Relaxed structures: Im-3m Nb(110) on Cmc21 Al4CO4(010)

14 cells of Nb(110) on 2 of Al4CO4(010), with [1-1-3] along [10-1]; the film is strained by −0.5% and −2.7% in the plane and +2.8% along its normal. The learned potential PET-MAD placed the film on the substrate, for up to three pairs of terminations. DFT then relaxed up to 6 Å on each side of the interface, with the rest of the substrate held and the rest of the film rigid, and the same atoms of each slab alone.

The interface (Al80C20Nb70O80), relaxed in r2SCAN+rVV10:
250
Lattice="5.7319 9.0732 0 -5.7319 9.0732 0 0 0 46.08" pbc="T T F"
O -2.87 9.767 6.916
O 2.862 9.767 6.916
C -0.004 2.744 7.43
C -0.004 11.818 7.43
Al -4.203 10.8 7.695
Al -1.537 10.801 7.694
Al 1.529 10.8 7.695
Al 4.195 10.801 7.694
Al -2.869 8.577 8.37
Al 2.863 8.577 8.37
O -2.87 11.72 8.525
O 2.862 11.72 8.525
Al 0.001 4.031 8.737
Al 0.001 13.104 8.737
O -4.372 9.32 8.797
O -1.365 9.321 8.796
O 1.36 9.32 8.797
O 4.367 9.321 8.796
O -2.868 7.087 9.347
O 2.864 7.087 9.347
O -1.375 4.735 9.639
O 1.375 4.737 9.638
O -1.375 13.808 9.639
O 1.375 13.81 9.638
Al -0.003 9.025 9.805
Al -0.003 18.098 9.805
Al -2.867 12.773 9.914
Al 2.865 12.773 9.914
Al -1.552 6.361 10.422
Al 1.549 6.362 10.422
Al -1.552 15.434 10.422
Al 1.549 15.436 10.422
C -0.003 7.387 10.821
C -0.003 16.46 10.821
O -0.001 1.394 10.857
O -0.001 10.467 10.857
O -2.868 5.92 11.629
O 2.864 5.92 11.629
C -2.867 12.019 11.709
C 2.865 12.019 11.709
Al -4.412 10.971 12.001
Al -1.321 10.973 12.002
Al 1.32 10.971 12.001
Al 4.411 10.973 12.002
Al 0 8.337 12.522
Al 0 17.41 12.522
O -4.27 9.372 12.825
O -1.461 9.372 12.825
O 1.461 9.372 12.825
O 4.27 9.372 12.825
O 0 2.708 12.888
O 0 11.781 12.888
Al -2.866 13.601 12.867
Al 2.866 13.6 12.867
O -1.462 4.835 13.945
O 1.462 4.835 13.945
O 0 7.245 13.882
Al -2.866 9.064 13.904
Al 2.866 9.064 13.904
O -1.462 13.909 13.945
O 1.462 13.908 13.945
O 0 16.318 13.882
Al 0 3.8 14.249
Al 0 12.874 14.249
Al -1.311 6.432 14.786
Al 1.311 6.432 14.786
Al -1.311 15.505 14.786
Al 1.311 15.505 14.786
C -2.866 7.48 15.042
C 2.866 7.48 15.042
O -2.866 10.479 15.034
O 2.866 10.479 15.034
C 0 2.943 15.979
O 0 5.942 15.987
C 0 12.017 15.979
O 0 15.015 15.987
Al -4.177 10.968 16.234
Al -1.555 10.968 16.234
Al 1.555 10.968 16.234
Al 4.177 10.968 16.234
Al -2.866 8.337 16.772
Al 2.866 8.337 16.772
Al 0 4.527 17.117
O -4.327 9.372 17.075
O -1.404 9.372 17.075
O 1.404 9.372 17.075
O 4.327 9.372 17.075
O -2.866 11.781 17.139
O 2.866 11.781 17.139
Al 0 13.601 17.117
O -2.866 7.245 18.132
O 2.866 7.245 18.132
O -1.404 4.835 18.195
O 1.404 4.835 18.195
Al 0 9.064 18.154
O -1.404 13.909 18.195
O 1.404 13.909 18.195
Al 0 18.137 18.154
Al -2.866 12.874 18.499
Al 2.866 12.874 18.499
Al -1.555 6.432 19.036
Al 1.555 6.432 19.036
Al -1.555 15.505 19.036
Al 1.555 15.505 19.036
O 0 1.405 19.284
C 0 7.48 19.292
O 0 10.479 19.284
C 0 16.553 19.292
O -2.866 5.942 20.237
O 2.866 5.942 20.237
C -2.866 12.017 20.229
C 2.866 12.017 20.229
Al -4.421 10.968 20.484
Al -1.311 10.968 20.484
Al 1.311 10.968 20.484
Al 4.421 10.968 20.484
Al 0 8.337 21.022
Al 0 17.41 21.022
O -4.27 9.372 21.325
O -1.461 9.372 21.325
O 1.461 9.372 21.325
O 4.27 9.372 21.325
O 0 2.708 21.389
O 0 11.781 21.389
Al -2.866 13.601 21.367
Al 2.866 13.6 21.367
O -1.462 4.835 22.445
O 1.462 4.835 22.445
O 0 7.245 22.382
Al -2.866 9.064 22.404
Al 2.866 9.064 22.404
O -1.462 13.909 22.445
O 1.462 13.908 22.445
O 0 16.318 22.382
Al -0.001 12.869 22.726
Al 0.005 3.789 22.76
Al -1.311 6.431 23.299
Al 1.313 6.434 23.29
Al -1.325 15.516 23.269
Al 1.312 15.509 23.295
C 2.861 7.494 23.522
C -2.865 7.487 23.585
O -2.87 10.436 23.591
O 2.907 10.423 23.625
C 0.003 11.933 24.404
C 0.033 2.914 24.493
O 0.004 5.937 24.495
O -0.027 15.021 24.471
Al -4.165 10.914 24.814
Al -1.54 10.912 24.768
Al 4.225 10.943 24.826
Al 1.59 10.985 24.797
Al 2.869 8.436 25.218
Al -2.804 8.329 25.345
Al -0.026 13.505 25.474
Al 0.011 4.503 25.611
O 4.41 9.342 25.649
O 1.391 9.407 25.637
O -4.306 9.324 25.698
O -1.336 9.347 25.653
O -2.841 11.685 25.737
O 2.919 11.736 25.746
O 1.462 13.84 26.345
O 2.846 7.229 26.463
O -1.441 13.872 26.48
O 1.469 4.831 26.612
O -1.386 4.85 26.693
O -2.751 7.175 26.687
Al 0.038 9.233 26.846
Al -5.689 9.123 26.876
Al -2.829 12.803 27.085
Al 2.872 12.863 27.119
Al 1.494 15.393 27.179
Al -1.483 15.508 27.164
Al 1.583 6.42 27.435
Al -1.4 6.413 27.646
C 0.03 16.421 27.936
C 0.183 7.67 28.068
O 3.091 6.041 28.528
O 2.252 14.519 28.542
Nb 5.225 9.009 29.617
Nb 0.67 9.693 29.623
Nb -0.106 3.203 29.688
Nb -1.726 8.463 29.742
Nb -3.852 10.38 29.656
Nb 3.112 10.988 29.651
Nb -1.329 11.643 29.653
Nb 1.177 12.923 29.717
Nb -4.141 7.154 29.826
Nb 2.724 7.801 29.845
Nb -0.849 14.904 29.845
Nb 2.342 4.492 29.857
Nb -2.062 5.101 30.045
Nb 0.218 6.419 29.954
Nb -0.29 1.59 32.084
Nb -4 8.774 32.113
Nb 2.984 9.384 32.112
Nb -1.531 10.05 32.064
Nb 0.924 11.308 32.097
Nb -3.581 11.937 32.126
Nb -1.094 13.232 32.15
Nb -0.679 16.512 32.123
Nb 0.153 4.78 32.232
Nb 2.587 6.158 32.193
Nb -1.943 6.817 32.233
Nb 0.517 8.105 32.16
Nb 3.388 12.545 32.165
Nb 1.345 14.551 32.174
Nb -0.083 3.217 34.523
Nb 2.374 4.513 34.523
Nb -2.13 5.161 34.523
Nb 0.327 6.457 34.523
Nb -4.177 7.105 34.523
Nb 2.783 7.753 34.523
Nb -1.72 8.401 34.523
Nb 5.24 9.049 34.523
Nb 0.736 9.697 34.523
Nb -3.767 10.345 34.523
Nb 3.193 10.994 34.523
Nb -1.311 11.642 34.523
Nb 1.146 12.938 34.523
Nb -0.901 14.882 34.523
Nb -0.288 1.595 36.922
Nb 0.121 4.836 36.922
Nb 2.578 6.132 36.922
Nb -1.926 6.78 36.922
Nb 0.53 8.076 36.922
Nb -3.973 8.724 36.922
Nb 2.987 9.372 36.922
Nb -1.517 10.02 36.922
Nb 0.94 11.316 36.922
Nb -3.564 11.965 36.922
Nb 3.397 12.613 36.922
Nb -1.107 13.261 36.922
Nb 1.349 14.557 36.922
Nb -0.698 16.501 36.922
Nb -0.086 3.213 39.197
Nb 2.37 4.509 39.197
Nb -2.133 5.157 39.197
Nb 0.323 6.454 39.197
Nb -4.18 7.102 39.197
Nb 2.78 7.75 39.197
Nb -1.724 8.398 39.197
Nb 5.237 9.046 39.197
Nb 0.733 9.694 39.197
Nb -3.771 10.342 39.197
Nb 3.189 10.99 39.197
Nb -1.314 11.638 39.197
Nb 1.142 12.934 39.197
Nb -0.905 14.879 39.197

The strained slab of Im-3m Nb(110) alone (Nb70), relaxed in r2SCAN+rVV10:
70
Lattice="5.7319 9.0732 0 -5.7319 9.0732 0 0 0 22.4" pbc="T T F"
Nb -0.046 3.192 6.513
Nb 2.411 4.488 6.513
Nb -2.093 5.136 6.513
Nb 0.364 6.432 6.513
Nb -4.14 7.08 6.513
Nb 2.82 7.728 6.513
Nb -1.684 8.376 6.513
Nb 5.277 9.024 6.513
Nb 0.773 9.672 6.513
Nb -3.731 10.321 6.513
Nb 3.229 10.969 6.513
Nb -1.274 11.617 6.513
Nb 1.182 12.913 6.513
Nb -0.865 14.857 6.513
Nb -0.251 1.572 8.817
Nb 0.158 4.813 8.817
Nb 2.615 6.109 8.817
Nb -1.889 6.757 8.817
Nb 0.568 8.053 8.817
Nb -3.936 8.701 8.817
Nb 3.024 9.349 8.817
Nb -1.48 9.997 8.817
Nb 0.977 11.294 8.817
Nb -3.527 11.942 8.817
Nb 3.434 12.59 8.817
Nb -1.07 13.238 8.817
Nb 1.387 14.534 8.817
Nb -0.661 16.478 8.817
Nb -0.046 3.193 11.197
Nb 2.41 4.489 11.197
Nb -2.094 5.138 11.197
Nb 0.363 6.434 11.197
Nb -4.141 7.082 11.197
Nb 2.82 7.73 11.197
Nb -1.684 8.378 11.197
Nb 5.276 9.026 11.197
Nb 0.772 9.674 11.197
Nb -3.731 10.322 11.197
Nb 3.229 10.97 11.197
Nb -1.275 11.618 11.197
Nb 1.182 12.915 11.197
Nb -0.865 14.859 11.197
Nb -0.252 1.572 13.597
Nb 0.157 4.812 13.597
Nb 2.614 6.109 13.597
Nb -1.89 6.757 13.597
Nb 0.567 8.053 13.597
Nb -3.937 8.701 13.597
Nb 3.023 9.349 13.597
Nb -1.481 9.997 13.597
Nb 0.976 11.293 13.597
Nb -3.528 11.941 13.597
Nb 3.433 12.589 13.597
Nb -1.071 13.238 13.597
Nb 1.385 14.534 13.597
Nb -0.662 16.478 13.597
Nb -0.05 3.19 15.871
Nb 2.407 4.486 15.871
Nb -2.097 5.134 15.871
Nb 0.36 6.43 15.871
Nb -4.144 7.078 15.871
Nb 2.816 7.726 15.871
Nb -1.688 8.375 15.871
Nb 5.273 9.023 15.871
Nb 0.769 9.671 15.871
Nb -3.735 10.319 15.871
Nb 3.225 10.967 15.871
Nb -1.278 11.615 15.871
Nb 1.178 12.911 15.871
Nb -0.869 14.855 15.871
